Relaxed surfaces of MnPBaF4Ca2H (P4/nmm)

Miller indices refer to the conventional cell with roughly a = 4.0 Å, c = 20.5 Å. A slab's termination, or an adsorbate's site, needn't be the most stable one. Unless it was free, the lattice is the bulk crystal's, which may come from another functional.

A (104) slab (8 Ba, 16 Ca, 32 F, 8 H, 8 Mn and 8 P atoms), relaxed in r2SCAN:
80
Lattice="3.9707 0 0 0 26.0127 0 0 0 27.0447" pbc="T T F"
F 2.978 3.454 7.766
Mn 2.978 23.004 7.998
F 0.993 6.622 8.157
H 2.978 9.867 8.221
F 2.978 16.456 8.213
Ba 2.978 0.893 8.291
F 0.993 13.187 8.409
P 2.978 20.679 8.608
P 0.993 24.212 8.574
Ca 0.993 4.429 8.77
Ca 2.978 7.652 8.98
Ba 0.993 17.927 8.987
Ca 0.993 11.006 9.145
Ca 2.978 14.301 9.153
F 0.993 2.135 9.304
Mn 0.993 21.808 9.417
F 2.978 5.394 9.626
H 0.993 8.721 9.824
F 2.978 11.999 9.917
F 0.993 15.439 9.865
F 2.978 0.929 10.819
Mn 2.978 20.562 11.036
F 0.993 4.199 11.088
H 2.978 7.525 11.292
Ba 2.978 24.339 11.398
F 0.993 10.867 11.455
F 2.978 14.185 11.451
Ca 0.993 1.933 11.747
P 2.978 18.243 11.847
Ca 2.978 5.249 11.938
P 0.993 21.681 11.894
Ca 0.993 8.632 12.135
Ca 2.978 11.96 12.261
Ba 0.993 15.585 12.438
F 0.993 25.719 12.42
F 2.978 2.982 12.564
Mn 0.993 19.366 12.712
H 0.993 6.324 12.768
F 2.978 9.649 12.949
F 0.993 13.008 13.05
F 2.978 24.471 13.995
F 0.993 1.817 14.095
H 2.978 5.142 14.277
Mn 2.978 18.113 14.333
F 0.993 8.484 14.481
F 2.978 11.76 14.625
Ba 2.978 21.894 14.607
Ca 0.993 25.519 14.784
Ca 2.978 2.835 14.909
Ca 0.993 6.217 15.107
P 2.978 15.798 15.152
P 0.993 19.236 15.198
Ca 2.978 9.533 15.298
F 2.978 0.599 15.59
Ba 0.993 13.14 15.647
F 0.993 23.293 15.594
H 0.993 3.941 15.753
F 2.978 7.267 15.957
Mn 0.993 16.917 16.009
F 0.993 10.537 16.226
F 0.993 25.48 17.128
H 2.978 2.745 17.222
F 2.978 22.04 17.18
F 0.993 6.072 17.419
Mn 2.978 15.671 17.628
F 2.978 9.331 17.742
Ca 2.978 0.46 17.9
Ca 0.993 23.177 17.892
Ca 0.993 3.814 18.065
Ba 2.978 19.552 18.058
Ca 2.978 7.037 18.275
P 0.993 16.8 18.437
P 2.978 13.267 18.471
F 2.978 24.291 18.637
H 0.993 1.599 18.825
Ba 0.993 10.573 18.754
F 0.993 21.023 18.832
F 2.978 4.844 18.888
Mn 0.993 14.475 19.047
F 0.993 8.012 19.279

A (103) slab (8 Ba, 16 Ca, 32 F, 8 H, 8 Mn and 8 P atoms), relaxed in r2SCAN:
80
Lattice="3.9707 0 0 0 23.797 0 0 0 29.3541" pbc="T T F"
P 2.978 16.907 7.826
F 2.978 12.719 7.944
Mn 0.993 17.957 8.444
Ba 0.993 14.297 8.477
F 0.993 9.588 8.618
H 2.978 6.322 8.896
F 0.993 3.123 9.248
Ca 2.978 10.778 9.202
F 2.978 23.736 9.273
Ca 0.993 7.551 9.659
F 0.993 12.005 9.765
Ca 2.978 4.24 9.931
Ca 0.993 1.026 10.127
Ba 2.978 21.256 10.074
Mn 2.978 17.327 10.188
F 2.978 8.644 10.297
H 0.993 5.407 10.64
P 0.993 18.621 10.813
F 2.978 2.097 10.861
F 0.993 22.609 10.937
P 2.978 15.116 11.302
F 2.978 11.027 11.51
Mn 0.993 16.371 11.948
F 0.993 7.759 11.972
H 2.978 4.431 12.246
Ba 0.993 12.549 12.267
F 0.993 1.103 12.455
Ca 2.978 8.942 12.623
F 2.978 21.622 12.596
Ca 0.993 5.636 12.94
Ca 2.978 2.26 13.167
F 0.993 10.101 13.268
Ca 0.993 22.742 13.389
Ba 2.978 19.131 13.528
F 2.978 6.757 13.617
Mn 2.978 15.312 13.746
H 0.993 3.434 13.856
F 2.978 0.092 14.071
P 0.993 16.554 14.41
F 0.993 20.628 14.359
P 2.978 13.15 14.945
F 2.978 9.076 14.996
F 0.993 5.816 15.284
H 2.978 2.474 15.499
Mn 0.993 14.393 15.609
F 0.993 22.948 15.738
Ba 0.993 10.574 15.827
Ca 2.978 6.962 15.966
F 2.978 19.604 16.087
Ca 0.993 3.648 16.188
Ca 2.978 0.271 16.415
Ca 0.993 20.763 16.732
F 0.993 8.083 16.758
F 2.978 4.805 16.9
H 0.993 1.476 17.109
Ba 2.978 17.156 17.087
Mn 2.978 13.334 17.406
F 2.978 21.945 17.383
F 0.993 18.678 17.845
P 0.993 14.588 18.053
F 2.978 7.096 18.418
F 0.993 3.811 18.494
P 2.978 11.084 18.541
H 2.978 0.501 18.715
F 0.993 21.061 19.058
Ca 2.978 4.882 19.228
Mn 0.993 12.378 19.166
Ba 0.993 8.448 19.281
Ca 0.993 1.668 19.424
F 2.978 17.699 19.59
Ca 2.978 22.153 19.696
F 2.978 2.785 20.107
F 0.993 5.968 20.082
Ca 0.993 18.926 20.153
H 0.993 23.382 20.459
F 2.978 20.116 20.737
Mn 2.978 11.747 20.91
Ba 2.978 15.407 20.877
F 0.993 16.985 21.411
P 0.993 12.797 21.528

A (102) slab (6 Ba, 12 Ca, 24 F, 6 H, 6 Mn and 6 P atoms), relaxed in r2SCAN:
60
Lattice="3.9707 0 0 0 22.0786 0 0 0 26.8427" pbc="T T F"
Ba 2.978 0.512 8.127
F 0.993 10.65 8.083
F 0.993 1.941 8.544
Ca 2.978 11.928 8.611
F 0.993 13.18 8.693
H 2.978 7.634 8.93
Mn 2.978 18.932 8.889
P 0.993 20.231 9.131
Ca 0.993 8.914 9.53
F 0.993 4.65 9.846
F 2.978 10.136 9.974
P 2.978 16.926 10.133
Ca 2.978 5.779 10.334
F 2.978 1.352 10.455
Mn 0.993 18.215 10.63
F 2.978 12.743 10.692
H 0.993 7.076 10.844
Ca 0.993 2.63 10.958
Ba 0.993 14.438 11.047
F 2.978 3.789 11.525
F 0.993 9.62 11.744
Ba 2.978 21.142 11.852
Ca 2.978 10.88 12.214
F 0.993 0.691 12.351
H 2.978 6.366 12.54
Mn 2.978 17.474 12.506
F 0.993 12.169 12.556
Ca 0.993 7.69 13.061
P 0.993 18.769 13.057
F 0.993 3.192 13.313
F 2.978 8.889 13.529
Ca 2.978 4.39 13.78
P 2.978 15.39 13.785
H 0.993 5.715 14.302
Mn 0.993 16.685 14.335
F 2.978 21.99 14.286
F 2.978 11.389 14.491
Ca 0.993 1.2 14.628
Ba 0.993 13.017 14.99
F 2.978 2.46 15.098
F 0.993 8.291 15.317
Ba 2.978 19.72 15.795
Ca 2.978 9.45 15.884
H 2.978 5.004 15.998
F 0.993 21.416 16.15
Mn 2.978 15.944 16.212
F 0.993 10.728 16.387
Ca 0.993 6.301 16.508
P 0.993 17.232 16.709
F 0.993 1.944 16.868
F 2.978 7.43 16.995
Ca 2.978 3.166 17.312
P 2.978 13.927 17.711
H 0.993 4.447 17.912
Mn 0.993 15.226 17.953
F 2.978 20.979 18.148
Ca 0.993 0.153 18.231
F 2.978 10.138 18.298
Ba 0.993 11.567 18.715
F 2.978 1.43 18.759
